Relaxed structures from a DFT study of an adlayer of dmbd on Ru(0001)

They can include metastable forms and reference structures, such as a clean host or a free molecule. Learned potentials proposed many of the starting structures, and made any amorphous part.

A slab (C36H60Ru100), relaxed in rev-vdW-DF2 with the first 50 atoms held:
196
Lattice="13.5531 0 0 -6.7765 11.7373 0 0 0 25" pbc="T T F"
Ru 0 1.565 6
Ru 2.711 1.565 6
Ru 5.421 1.565 6
Ru 8.132 1.565 6
Ru 10.842 1.565 6
Ru -1.355 3.912 6
Ru 1.355 3.912 6
Ru 4.066 3.912 6
Ru 6.777 3.912 6
Ru 9.487 3.912 6
Ru -2.711 6.26 6
Ru 0 6.26 6
Ru 2.711 6.26 6
Ru 5.421 6.26 6
Ru 8.132 6.26 6
Ru -4.066 8.607 6
Ru -1.355 8.607 6
Ru 1.355 8.607 6
Ru 4.066 8.607 6
Ru 6.776 8.607 6
Ru -5.421 10.955 6
Ru -2.711 10.955 6
Ru 0 10.955 6
Ru 2.711 10.955 6
Ru 5.421 10.955 6
Ru 1.355 0.782 8.138
Ru 4.066 0.782 8.138
Ru 6.777 0.782 8.138
Ru 9.487 0.782 8.138
Ru 12.198 0.782 8.138
Ru 0 3.13 8.138
Ru 2.711 3.13 8.138
Ru 5.421 3.13 8.138
Ru 8.132 3.13 8.138
Ru 10.843 3.13 8.138
Ru -1.355 5.477 8.138
Ru 1.355 5.477 8.138
Ru 4.066 5.477 8.138
Ru 6.777 5.477 8.138
Ru 9.487 5.477 8.138
Ru -2.711 7.825 8.138
Ru 0 7.825 8.138
Ru 2.711 7.825 8.138
Ru 5.421 7.825 8.138
Ru 8.132 7.825 8.138
Ru -4.066 10.172 8.138
Ru -1.355 10.172 8.138
Ru 1.355 10.172 8.138
Ru 4.066 10.172 8.138
Ru 6.777 10.172 8.138
Ru -0.004 1.559 10.236
Ru 8.14 1.57 10.232
Ru -0.002 6.276 10.239
Ru 4.043 8.612 10.236
Ru 2.696 1.567 10.281
Ru 5.435 1.567 10.291
Ru 10.836 1.572 10.285
Ru -1.353 3.884 10.263
Ru 1.362 3.893 10.281
Ru 4.072 3.917 10.261
Ru 6.766 3.897 10.268
Ru 9.505 3.927 10.263
Ru 5.408 6.233 10.253
Ru -2.734 6.252 10.275
Ru 2.718 6.262 10.268
Ru 8.143 6.269 10.276
Ru -4.082 8.605 10.255
Ru -1.358 8.616 10.285
Ru 1.337 8.594 10.265
Ru 6.804 8.602 10.267
Ru 5.431 10.947 10.287
Ru -5.429 10.968 10.287
Ru -2.702 10.959 10.271
Ru -0.005 10.961 10.265
Ru 2.695 10.968 10.293
Ru 4.039 0.792 12.318
Ru 9.507 0.777 12.338
Ru 12.171 0.775 12.335
Ru 2.725 3.134 12.322
Ru 8.142 3.161 12.304
Ru -1.309 5.473 12.284
Ru 1.373 5.484 12.301
Ru 6.796 5.472 12.299
Ru -2.72 7.784 12.328
Ru 5.368 7.847 12.268
Ru 2.756 7.852 12.339
Ru 1.336 10.137 12.343
Ru -4.061 10.157 12.313
Ru 4.035 10.191 12.32
Ru 6.8 0.775 12.433
Ru 0.02 3.211 12.379
Ru 10.867 3.151 12.411
Ru 4.019 5.519 12.394
Ru 9.528 5.501 12.412
Ru 0.005 7.864 12.365
Ru -1.42 10.157 12.367
Ru 6.801 10.174 12.425
Ru 1.341 0.796 12.452
Ru 5.428 3.076 12.508
Ru 8.046 7.735 12.466
C 8.082 1.682 13.962
H 5.081 8.38 14.031
C 3.933 8.558 14.03
C -0.062 1.205 14.102
H 8.294 2.821 14.138
C -0.072 4.714 14.084
H 6.857 5.539 14.117
H -0.79 5.633 14.071
H 12.405 0.778 14.191
C 4.448 2.188 14.232
C 7.173 6.68 14.233
C -5.311 9.589 14.159
H 3.922 9.702 14.201
H -4.264 10.033 14.225
H -0.881 10.77 14.237
H 4.169 1.086 14.272
H 0.913 5.267 14.268
C -3.38 6.294 14.344
H -3.066 7.401 14.284
C 0.553 8.525 14.336
H 0.906 9.626 14.275
H 8.957 1.117 14.388
C 0.922 0.24 14.522
C 6.793 1.311 14.54
H 6.219 7.142 14.517
C -1.808 10.18 14.491
C 7.226 10.559 14.517
H -0.048 2.169 14.608
C 5.826 2.463 14.597
C 10.876 3.126 14.598
H 4.913 5.368 14.57
C 3.832 5.597 14.553
H -2.454 5.784 14.627
H 1.45 7.953 14.599
H 3.661 2.765 14.738
H 8.26 8.654 14.732
H 10.532 2.103 14.838
H 10.017 3.775 14.848
H -2.582 10.888 14.794
H 3.337 4.665 14.872
C 3.516 7.989 15.342
C -0.4 4.026 15.37
C -0.455 8.36 15.387
C 9.265 6.21 15.526
C 7.95 6.536 15.496
C -1.572 9.158 15.471
H 2.156 1.673 15.589
C -1.581 3.39 15.586
H 7.16 3.828 15.645
C 3.535 6.644 15.567
H 5.997 9.152 15.64
C 6.278 10.212 15.646
H 5.359 10.817 15.615
H 0.678 11.27 15.635
C 1.839 0.626 15.664
C 6.141 3.416 15.734
H -4.041 11.729 15.718
C 6.87 0.451 15.795
H 5.436 4.248 15.811
H 1.662 4.224 15.969
H 2.919 9.952 16.033
H 0.714 6.719 16.125
H 5.879 0.166 16.175
H -3.542 8.741 16.284
C 0.687 3.998 16.42
C -0.169 7.3 16.417
C 3.179 8.964 16.446
H -1.006 6.597 16.541
H 1.307 0.509 16.628
H 7.379 1.025 16.592
H 6.137 6.991 16.595
C -2.545 9.081 16.618
H 6.772 10.405 16.619
H 6.093 2.865 16.693
H -2.651 5.426 16.716
C 9.87 5.775 16.842
C 7.164 6.649 16.784
H 12.094 1.689 16.924
C 11.716 2.73 16.926
H 0.764 3.013 16.903
C 3.361 6.153 16.995
H 10.635 2.673 17.124
H 3.478 5.063 17.06
H 2.327 8.62 17.051
H 4.027 9.112 17.139
H -2.689 10.082 17.063
H 0.522 4.737 17.221
H 9.29 4.95 17.293
H 7.095 5.68 17.311
H 2.381 6.411 17.427
H 0.034 7.739 17.411
H -2.211 8.406 17.415
H 7.637 7.355 17.488
H -3.681 6.593 17.583
H 4.118 6.604 17.66
H -1.364 3.253 17.769

A slab (C36H60Ru100), relaxed in rev-vdW-DF2 with the first 50 atoms held:
196
Lattice="13.5531 0 0 -6.7765 11.7373 0 0 0 25" pbc="T T F"
Ru 0 1.565 6
Ru 2.711 1.565 6
Ru 5.421 1.565 6
Ru 8.132 1.565 6
Ru 10.842 1.565 6
Ru -1.355 3.912 6
Ru 1.355 3.912 6
Ru 4.066 3.912 6
Ru 6.777 3.912 6
Ru 9.487 3.912 6
Ru -2.711 6.26 6
Ru 0 6.26 6
Ru 2.711 6.26 6
Ru 5.421 6.26 6
Ru 8.132 6.26 6
Ru -4.066 8.607 6
Ru -1.355 8.607 6
Ru 1.355 8.607 6
Ru 4.066 8.607 6
Ru 6.776 8.607 6
Ru -5.421 10.955 6
Ru -2.711 10.955 6
Ru 0 10.955 6
Ru 2.711 10.955 6
Ru 5.421 10.955 6
Ru 1.355 0.782 8.138
Ru 4.066 0.782 8.138
Ru 6.777 0.782 8.138
Ru 9.487 0.782 8.138
Ru 12.198 0.782 8.138
Ru 0 3.13 8.138
Ru 2.711 3.13 8.138
Ru 5.421 3.13 8.138
Ru 8.132 3.13 8.138
Ru 10.843 3.13 8.138
Ru -1.355 5.477 8.138
Ru 1.355 5.477 8.138
Ru 4.066 5.477 8.138
Ru 6.777 5.477 8.138
Ru 9.487 5.477 8.138
Ru -2.711 7.825 8.138
Ru 0 7.825 8.138
Ru 2.711 7.825 8.138
Ru 5.421 7.825 8.138
Ru 8.132 7.825 8.138
Ru -4.066 10.172 8.138
Ru -1.355 10.172 8.138
Ru 1.355 10.172 8.138
Ru 4.066 10.172 8.138
Ru 6.777 10.172 8.138
Ru -0.004 1.559 10.236
Ru 8.14 1.569 10.232
Ru -0.002 6.276 10.239
Ru 4.043 8.612 10.236
Ru 2.696 1.567 10.281
Ru 5.435 1.567 10.291
Ru 10.836 1.572 10.285
Ru -1.353 3.884 10.263
Ru 1.362 3.893 10.281
Ru 4.072 3.917 10.261
Ru 6.767 3.897 10.268
Ru 9.505 3.927 10.263
Ru 5.408 6.233 10.254
Ru -2.734 6.252 10.275
Ru 2.719 6.262 10.268
Ru 8.143 6.269 10.277
Ru -4.082 8.605 10.256
Ru -1.358 8.616 10.285
Ru 1.337 8.594 10.265
Ru 6.805 8.602 10.267
Ru 5.431 10.946 10.288
Ru -5.429 10.968 10.287
Ru -2.702 10.959 10.271
Ru -0.005 10.961 10.265
Ru 2.695 10.968 10.293
Ru 4.039 0.792 12.318
Ru 9.508 0.777 12.338
Ru 12.171 0.775 12.335
Ru 2.726 3.134 12.322
Ru 8.142 3.161 12.304
Ru -1.309 5.473 12.284
Ru 1.374 5.483 12.301
Ru 6.797 5.471 12.299
Ru -2.72 7.784 12.328
Ru 5.368 7.846 12.268
Ru 2.757 7.851 12.339
Ru 1.336 10.137 12.343
Ru -4.062 10.157 12.314
Ru 4.035 10.19 12.32
Ru 6.801 0.774 12.432
Ru 0.02 3.211 12.379
Ru 10.867 3.151 12.411
Ru 4.02 5.518 12.393
Ru 9.528 5.502 12.412
Ru 0.006 7.864 12.365
Ru -1.42 10.157 12.367
Ru 6.801 10.175 12.426
Ru 1.341 0.797 12.451
Ru 5.429 3.075 12.508
Ru 8.046 7.734 12.467
C 8.084 1.68 13.96
H 5.082 8.378 14.03
C 3.934 8.555 14.031
C -0.063 1.208 14.102
H 8.296 2.82 14.136
C -0.073 4.716 14.084
H 6.863 5.535 14.118
H -0.79 5.636 14.07
H 12.405 0.782 14.191
C 4.451 2.185 14.232
C 7.172 6.678 14.235
C -5.311 9.592 14.16
H 3.922 9.699 14.203
H -4.264 10.036 14.226
H -0.88 10.771 14.235
H 4.172 1.083 14.272
H 0.912 5.269 14.268
C -3.381 6.297 14.345
H -3.065 7.403 14.284
C 0.557 8.527 14.334
H 0.911 9.629 14.273
H 8.961 1.115 14.385
C 0.921 0.244 14.522
C 6.796 1.308 14.539
H 6.216 7.134 14.519
C -1.805 10.18 14.491
C 7.227 10.562 14.518
H -0.049 2.172 14.608
C 5.829 2.46 14.597
C 10.875 3.13 14.598
H 4.911 5.358 14.566
C 3.832 5.593 14.552
H -2.456 5.786 14.628
H 1.455 7.955 14.596
H 3.664 2.761 14.74
H 8.26 8.656 14.732
H 10.532 2.107 14.837
H 10.015 3.778 14.848
H -2.581 10.886 14.793
H 3.333 4.663 14.868
C 3.52 7.984 15.344
C -0.402 4.031 15.371
C -0.448 8.364 15.389
C 9.266 6.217 15.529
C 7.95 6.537 15.498
C -1.565 9.161 15.473
H 2.157 1.676 15.59
C -1.584 3.394 15.586
H 7.168 3.816 15.65
C 3.54 6.639 15.569
H 5.997 9.155 15.641
C 6.278 10.215 15.646
H 5.359 10.82 15.615
H 0.684 11.268 15.633
C 1.839 0.629 15.664
C 6.145 3.412 15.734
H -4.041 11.732 15.718
C 6.875 0.448 15.794
H 5.447 4.25 15.807
H 1.658 4.237 15.975
H 2.931 9.948 16.04
H 0.722 6.724 16.126
H 5.885 0.162 16.174
H -3.537 8.771 16.293
C 0.683 4.004 16.423
C -0.156 7.308 16.421
C 3.186 8.959 16.45
H 1.307 0.512 16.628
H 7.384 1.022 16.59
H -0.994 6.609 16.556
H 6.138 6.996 16.597
C -2.533 9.09 16.625
H 6.771 10.41 16.619
H 6.087 2.863 16.693
H -2.644 5.453 16.724
C 9.873 5.791 16.847
C 7.162 6.645 16.785
H 12.084 1.692 16.925
C 11.711 2.736 16.927
H 0.763 3.017 16.901
C 3.368 6.147 16.996
H 10.63 2.685 17.125
H 3.487 5.057 17.06
H 2.331 8.616 17.052
H 4.033 9.1 17.145
H -2.657 10.088 17.08
H 0.512 4.738 17.227
H 9.302 4.962 17.298
H 7.084 5.673 17.304
H 2.387 6.402 17.427
H 0.056 7.752 17.412
H -2.207 8.402 17.414
H 7.638 7.342 17.497
H -3.688 6.611 17.585
H 4.124 6.598 17.662
H -1.365 3.257 17.77

A slab (C36H60Ru100), relaxed in rev-vdW-DF2 with the first 50 atoms held:
196
Lattice="13.5531 0 0 -6.7765 11.7373 0 0 0 25" pbc="T T F"
Ru 0 1.565 6
Ru 2.711 1.565 6
Ru 5.421 1.565 6
Ru 8.132 1.565 6
Ru 10.842 1.565 6
Ru -1.355 3.912 6
Ru 1.355 3.912 6
Ru 4.066 3.912 6
Ru 6.777 3.912 6
Ru 9.487 3.912 6
Ru -2.711 6.26 6
Ru 0 6.26 6
Ru 2.711 6.26 6
Ru 5.421 6.26 6
Ru 8.132 6.26 6
Ru -4.066 8.607 6
Ru -1.355 8.607 6
Ru 1.355 8.607 6
Ru 4.066 8.607 6
Ru 6.776 8.607 6
Ru -5.421 10.955 6
Ru -2.711 10.955 6
Ru 0 10.955 6
Ru 2.711 10.955 6
Ru 5.421 10.955 6
Ru 1.355 0.782 8.138
Ru 4.066 0.782 8.138
Ru 6.777 0.782 8.138
Ru 9.487 0.782 8.138
Ru 12.198 0.782 8.138
Ru 0 3.13 8.138
Ru 2.711 3.13 8.138
Ru 5.421 3.13 8.138
Ru 8.132 3.13 8.138
Ru 10.843 3.13 8.138
Ru -1.355 5.477 8.138
Ru 1.355 5.477 8.138
Ru 4.066 5.477 8.138
Ru 6.777 5.477 8.138
Ru 9.487 5.477 8.138
Ru -2.711 7.825 8.138
Ru 0 7.825 8.138
Ru 2.711 7.825 8.138
Ru 5.421 7.825 8.138
Ru 8.132 7.825 8.138
Ru -4.066 10.172 8.138
Ru -1.355 10.172 8.138
Ru 1.355 10.172 8.138
Ru 4.066 10.172 8.138
Ru 6.777 10.172 8.138
Ru 8.151 1.555 10.246
Ru 2.711 6.246 10.237
Ru 5.418 6.266 10.226
Ru 5.402 1.541 10.255
Ru -0.021 1.574 10.286
Ru 2.727 1.555 10.266
Ru 10.848 1.562 10.269
Ru -1.366 3.906 10.259
Ru 1.361 3.923 10.255
Ru 4.046 3.913 10.266
Ru 6.767 3.932 10.274
Ru 9.497 3.901 10.257
Ru 0.018 6.249 10.288
Ru -2.715 6.255 10.254
Ru 8.11 6.255 10.283
Ru -4.063 8.605 10.265
Ru -1.369 8.619 10.296
Ru 1.356 8.599 10.258
Ru 4.064 8.627 10.269
Ru 6.794 8.604 10.289
Ru -5.406 10.946 10.276
Ru -0.03 10.945 10.272
Ru -2.716 10.954 10.274
Ru 2.733 10.957 10.275
Ru 5.411 10.963 10.277
Ru 1.342 0.752 12.314
Ru 6.769 0.789 12.265
Ru 2.698 3.148 12.318
Ru 5.403 3.121 12.315
Ru 8.137 3.12 12.299
Ru 0.008 3.167 12.301
Ru 4.058 5.444 12.311
Ru -1.357 5.491 12.314
Ru 9.498 5.491 12.299
Ru 0.015 7.821 12.313
Ru 2.714 7.79 12.285
Ru -2.678 7.869 12.345
Ru 5.418 7.863 12.328
Ru 6.764 10.149 12.322
Ru 1.346 10.167 12.3
Ru 9.438 0.839 12.373
Ru 12.222 0.76 12.402
Ru 10.811 3.166 12.414
Ru 6.708 5.464 12.423
Ru -4.145 10.245 12.382
Ru 4.061 10.171 12.398
Ru 1.316 5.524 12.531
Ru 8.134 7.759 12.496
Ru -1.264 10.127 12.561
Ru 4.097 0.848 12.686
C 5.435 6.395 14.032
C 8.391 1.701 14.09
H 7.926 2.805 14.062
C 0.133 4.748 14.139
H -2.212 10.028 14.11
H 1.226 0.448 14.232
H -0.066 3.61 14.177
H -0.938 5.177 14.239
H 9.135 5.459 14.181
C 9.094 6.605 14.203
C 1.81 6.808 14.215
H 2.756 7.451 14.246
H 5.237 7.528 14.205
C -2.3 8.855 14.2
H 1.234 10.334 14.227
H 7.464 1.095 14.257
H 2.671 3.654 14.295
C 0.09 10.227 14.297
C -4.726 11.395 14.261
C 4.982 1.95 14.357
H 5.21 3.053 14.372
H 4.556 5.829 14.432
H 0.973 7.542 14.364
C 3.58 1.636 14.549
C 6.742 5.974 14.516
C 12.393 0.731 14.592
H 11.335 1.054 14.586
C 10.797 3.41 14.591
C 7.777 7.058 14.551
H -3.332 8.842 14.583
C 3.821 10.228 14.573
H 3.232 11.165 14.604
C 3.31 0.22 14.748
H -0.169 11.213 14.726
H -1.695 3.236 14.824
H 10.667 4.486 14.813
H -3.618 6.999 14.758
H 3.153 9.395 14.822
H -5.17 10.583 14.847
H 5.743 1.397 14.912
H -0.536 1.59 14.87
C 2.629 2.72 14.937
H 1.591 2.377 14.998
C -1.338 8.467 15.256
C -0.179 9.168 15.329
C 9.055 1.774 15.425
H 6.864 8.845 15.383
C 0.81 5.018 15.461
C 1.778 5.96 15.453
C 4.921 10.31 15.549
C 10.069 2.64 15.649
H 6.021 4.236 15.62
H 7.793 4.405 15.619
C 6.844 4.964 15.642
C 7.651 8.117 15.622
C 5.789 11.371 15.55
H -4.959 8.672 15.741
H -1.964 6.473 15.792
H 2.929 3.118 15.927
C -2.821 11.329 15.97
H -1.727 11.423 16.006
H -3.081 10.273 16.102
H 1.494 11.643 16.12
H 1.79 9.293 16.224
C -1.775 7.45 16.271
H 4.76 8.29 16.317
H 3.717 5.872 16.374
H 0.693 0.655 16.474
C 8.434 0.923 16.499
H 0.138 3.212 16.457
C 0.745 9.117 16.515
H 6.794 5.483 16.619
C 2.703 6.258 16.595
H 7.415 7.657 16.601
C 0.327 4.276 16.672
C 4.849 9.325 16.686
C 6.748 11.595 16.702
H 7.444 1.313 16.809
H 2.815 7.336 16.764
H -2.722 7.751 16.755
H 3.561 0.133 16.852
C 10.601 2.893 17.04
H -0.635 4.692 17.018
H 7.325 10.697 16.974
H -1.032 7.29 17.061
H 0.698 8.162 17.052
H 11.562 2.371 17.201
H 10.802 3.969 17.171
H 0.481 9.914 17.235
H 3.942 9.523 17.289
H 9.062 0.834 17.394
H 5.708 9.366 17.366
H 1.031 4.327 17.514
H 2.381 5.798 17.539
H 12.976 0.171 17.61
H 9.91 2.588 17.836

A slab (C42H70Ru100), relaxed in rev-vdW-DF2 with the first 50 atoms held:
212
Lattice="13.5531 0 0 -6.7765 11.7373 0 0 0 25" pbc="T T F"
Ru 0 1.565 6
Ru 2.711 1.565 6
Ru 5.421 1.565 6
Ru 8.132 1.565 6
Ru 10.842 1.565 6
Ru -1.355 3.912 6
Ru 1.355 3.912 6
Ru 4.066 3.912 6
Ru 6.777 3.912 6
Ru 9.487 3.912 6
Ru -2.711 6.26 6
Ru 0 6.26 6
Ru 2.711 6.26 6
Ru 5.421 6.26 6
Ru 8.132 6.26 6
Ru -4.066 8.607 6
Ru -1.355 8.607 6
Ru 1.355 8.607 6
Ru 4.066 8.607 6
Ru 6.776 8.607 6
Ru -5.421 10.955 6
Ru -2.711 10.955 6
Ru 0 10.955 6
Ru 2.711 10.955 6
Ru 5.421 10.955 6
Ru 1.355 0.782 8.138
Ru 4.066 0.782 8.138
Ru 6.777 0.782 8.138
Ru 9.487 0.782 8.138
Ru 12.198 0.782 8.138
Ru 0 3.13 8.138
Ru 2.711 3.13 8.138
Ru 5.421 3.13 8.138
Ru 8.132 3.13 8.138
Ru 10.843 3.13 8.138
Ru -1.355 5.477 8.138
Ru 1.355 5.477 8.138
Ru 4.066 5.477 8.138
Ru 6.777 5.477 8.138
Ru 9.487 5.477 8.138
Ru -2.711 7.825 8.138
Ru 0 7.825 8.138
Ru 2.711 7.825 8.138
Ru 5.421 7.825 8.138
Ru 8.132 7.825 8.138
Ru -4.066 10.172 8.138
Ru -1.355 10.172 8.138
Ru 1.355 10.172 8.138
Ru 4.066 10.172 8.138
Ru 6.777 10.172 8.138
Ru 0.015 1.543 10.25
Ru 10.824 1.549 10.25
Ru 8.169 1.575 10.25
Ru 5.414 6.253 10.248
Ru 0.002 10.969 10.212
Ru 2.708 10.984 10.233
Ru 5.406 10.963 10.237
Ru 2.729 1.566 10.306
Ru 5.396 1.596 10.272
Ru -1.365 3.924 10.258
Ru 1.386 3.913 10.282
Ru 4.053 3.883 10.265
Ru 6.739 3.888 10.299
Ru 9.477 3.924 10.267
Ru -2.718 6.269 10.29
Ru 0.01 6.252 10.266
Ru 2.71 6.263 10.265
Ru 8.149 6.25 10.268
Ru -4.044 8.612 10.272
Ru -1.359 8.598 10.277
Ru 1.385 8.601 10.265
Ru 4.071 8.596 10.262
Ru 6.77 8.627 10.261
Ru -5.424 10.953 10.28
Ru -2.695 10.965 10.3
Ru 1.399 10.227 12.247
Ru 12.184 0.746 12.298
Ru 6.778 0.813 12.252
Ru 0.008 3.097 12.268
Ru 8.106 3.143 12.3
Ru 10.819 3.121 12.281
Ru -1.331 5.49 12.323
Ru 4.03 5.466 12.307
Ru 6.801 5.498 12.288
Ru 0.063 7.839 12.315
Ru 8.138 7.808 12.295
Ru -4.064 10.191 12.335
Ru 4.032 10.182 12.305
Ru 1.248 0.808 12.396
Ru 1.285 5.456 12.384
Ru 9.483 5.49 12.413
Ru -2.758 7.813 12.406
Ru 2.667 7.789 12.392
Ru 5.424 7.826 12.37
Ru -1.347 10.115 12.383
Ru 6.738 10.17 12.438
Ru 2.69 3.053 12.458
Ru 4.096 0.711 12.551
Ru 5.441 3.236 12.729
Ru 9.58 0.842 12.849
C -0.046 11 13.792
H 6.885 0.386 14.021
C 0.023 1.634 14.134
H -0.248 2.762 14.062
H 10.957 3.184 14.079
H 5.338 5.682 14.109
C 6.91 7.201 14.052
H 0.409 8.22 14.086
H 0.882 10.473 14.146
C 5.338 10.492 14.139
H 7.596 3.562 14.166
H 7.97 7.639 14.197
H 4.313 9.973 14.156
H -3.889 10.285 14.215
C -3.591 11.403 14.237
H 12.535 1.246 14.283
C 10.157 2.325 14.292
C 4.844 4.707 14.29
H 3.739 4.961 14.283
C 0.285 5.289 14.317
H -0.829 5.608 14.255
C 1.551 7.971 14.257
C 6.706 2.881 14.441
C 5.877 8.137 14.447
H 9.239 2.906 14.458
H 6.959 6.215 14.544
H 1.922 8.967 14.538
C 6.358 9.545 14.477
C -1.204 10.55 14.537
H 7.155 1.9 14.618
C 2.581 2.999 14.645
H 0.196 4.238 14.606
C -2.692 7.854 14.6
H 10.557 5.144 14.658
C 9.478 5.383 14.654
H -1.822 7.173 14.672
H -2.321 8.864 14.699
H 5.254 11.416 14.705
C -2.239 11.616 14.666
H 2.421 0.244 14.764
H 2.297 4.062 14.771
H 3.641 2.955 14.91
H 8.929 4.479 14.925
H 2.696 10.63 14.912
C 2.601 11.726 14.867
H 8.328 0.201 15.146
H 4.279 6.937 15.349
C 0.671 1.584 15.474
C 0.828 5.972 15.531
C 1.479 7.16 15.499
C 4.861 7.846 15.52
H 8.203 9.128 15.454
C 7.371 9.832 15.541
H -5.788 10.846 15.476
H 4.146 8.675 15.585
C 10.555 1.89 15.669
C 1.839 2.242 15.682
C 6.237 3.418 15.746
C 5.237 4.32 15.681
C 9.203 6.401 15.678
C -3.645 7.564 15.68
H -0.504 8.797 15.7
H 4.419 1.744 15.793
C -0.805 9.84 15.843
C 4.814 0.734 15.871
C 10.164 0.637 15.956
H 5.895 0.8 16.041
H -1.574 3.413 16.24
H 0.05 10.375 16.296
H 12.659 0.375 16.399
H 7.49 5.351 16.429
H 5.357 7.772 16.507
H 6.923 9.696 16.546
C 11.055 2.94 16.612
H 2.297 8.836 16.617
H -3.583 9.54 16.604
H -1.613 9.846 16.576
C -0.007 0.951 16.667
H 10.312 3.751 16.697
H 0.366 4.231 16.726
H 3.593 5.255 16.733
H 4.378 0.262 16.771
H 7.769 2.331 16.821
C 0.497 5.314 16.849
C 8.253 6.048 16.791
C 1.897 7.83 16.793
C 4.635 4.95 16.906
C -3.642 8.477 16.884
C 6.866 2.929 17.028
C 2.369 2.307 17.1
H 0.678 0.285 17.213
H 3.317 2.845 17.152
H 5.198 5.841 17.228
H 7.735 6.926 17.204
H 4.007 10.721 17.191
H -0.455 5.714 17.251
H 2.664 7.257 17.34
C 3.463 11.68 17.281
H -0.315 1.723 17.39
H 2.524 1.304 17.532
H 1.036 7.939 17.475
H -2.759 8.26 17.513
H -4.525 8.351 17.523
H 6.171 2.292 17.602
H 11.247 2.55 17.62
H 1.266 5.479 17.617
H 8.778 5.555 17.632
H 2.451 11.426 17.645
H 7.159 3.751 17.696
H 1.657 2.821 17.769
H 4.656 4.249 17.754
H 10.739 0.541 18.056
